Relaxed structures: P-4m2 AlGaAs2(100) [zincblende (110)] on Amm2 BaTiO3(010)

1 cell of AlGaAs2(100) on 1 of BaTiO3(010), with [010] along [100]; the film is strained by +0.2% and −0.6% in the plane and +0.1% along its normal. The learned potential PET-MAD placed the film on the substrate, for up to three pairs of terminations. DFT then relaxed up to 6 Å on each side of the interface, with the rest of the substrate held and the rest of the film rigid, and the same atoms of each slab alone.

The strained slab of P-4m2 AlGaAs2(100) [zincblende (110)] alone (6 Al, 12 As and 6 Ga atoms), relaxed in r2SCAN+rVV10:
24
Lattice="3.9716 0 0 0 5.6833 0 0 0 35.84" pbc="T T F"
As 0.08 4.091 6.675
Al 2.066 2.903 7.349
Ga 0.081 5.304 8.827
As 2.067 1.062 8.919
Al 2.067 2.491 10.93
As 0.081 3.93 10.894
As 2.067 1.074 12.918
Ga 0.08 5.321 12.918
Al 2.067 2.48 14.919
As 0.082 3.896 14.919
As 2.067 1.074 16.919
Ga 0.08 5.321 16.919
Al 2.067 2.48 18.92
As 0.082 3.896 18.92
As 2.067 1.074 20.921
Ga 0.08 5.321 20.921
Al 2.067 2.48 22.922
As 0.082 3.896 22.922
As 2.071 1.099 24.944
Ga 0.085 5.338 24.898
As 0.086 3.889 26.895
Al 2.073 2.466 27.02
Ga 0.082 0.055 28.449
As 2.069 1.228 29.152

The interface (6 Al, 12 As, 7 Ba, 6 Ga, 21 O and 7 Ti atoms), relaxed in r2SCAN+rVV10:
59
Lattice="3.9716 0 0 0 5.6833 0 0 0 57.6" pbc="T T F"
O 1.984 1.417 7.113
Ba 0.003 0.006 8.172
O 3.967 3.015 8.27
Ti 1.995 2.628 8.356
O 1.982 4.432 9.656
O 1.986 1.513 9.775
O 3.968 0.065 11.105
Ti 1.992 5.599 11.102
Ba 0.003 2.854 11.155
O 1.986 4.354 12.519
O 1.986 1.513 12.565
Ba 0 0.007 13.959
Ti 1.986 2.783 13.959
O 0 2.919 13.959
O 1.986 1.513 15.353
O 1.986 4.354 15.4
O 0 0.078 16.794
Ba 0 2.849 16.794
Ti 1.986 5.625 16.794
O 1.986 1.513 18.234
O 1.986 4.354 18.187
Ba 0 0.007 19.628
Ti 1.986 2.783 19.628
O 0 2.919 19.628
O 1.993 1.523 21.015
O 1.994 4.357 21.113
Ba 3.953 2.881 22.417
O 0.044 0.09 22.476
Ti 1.915 5.641 22.496
O 2.002 1.538 23.84
O 2.017 4.481 23.98
Ti 1.915 2.789 25.14
O 0.046 2.996 25.114
Ba 3.953 0.14 25.512
O 2.024 1.693 26.602
As 0.092 3.996 28.188
Ga 2.073 2.589 28.362
As 2.071 1.032 30.243
Al 0.085 5.284 30.235
Ga 2.068 2.468 32.238
As 0.082 3.897 32.255
As 2.07 1.048 34.244
Al 0.084 5.314 34.245
Ga 2.068 2.472 36.245
As 0.083 3.909 36.245
As 2.07 1.048 38.246
Al 0.084 5.314 38.246
Ga 2.068 2.472 40.246
As 0.083 3.909 40.247
As 2.07 1.048 42.247
Al 0.084 5.314 42.248
Ga 2.068 2.472 44.248
As 0.083 3.909 44.248
Al 0.084 5.328 46.236
As 2.07 1.076 46.264
As 0.088 3.897 48.235
Ga 2.075 2.458 48.331
Al 0.08 0.05 49.813
As 2.067 1.238 50.479

The strained slab of P-4m2 AlGaAs2(100) [zincblende (110)] alone (6 Al, 12 As and 6 Ga atoms), relaxed in r2SCAN+rVV10:
24
Lattice="3.9716 0 0 0 5.6833 0 0 0 35.84" pbc="T T F"
As 0.072 4.042 6.684
Ga 2.058 2.867 7.387
Al 0.073 5.276 8.82
As 2.059 1.021 8.939
Ga 2.059 2.468 10.939
As 0.073 3.906 10.891
As 2.059 1.031 12.915
Al 0.072 5.298 12.915
Ga 2.057 2.455 14.916
As 0.072 3.892 14.916
As 2.059 1.031 16.916
Al 0.072 5.298 16.917
Ga 2.057 2.455 18.917
As 0.072 3.892 18.917
As 2.059 1.031 20.918
Al 0.072 5.298 20.918
Ga 2.057 2.455 22.918
As 0.072 3.892 22.919
As 2.058 1.06 24.934
Al 0.072 5.312 24.906
As 0.077 3.88 26.906
Ga 2.063 2.441 27.002
Al 0.068 0.033 28.484
As 2.055 1.222 29.15
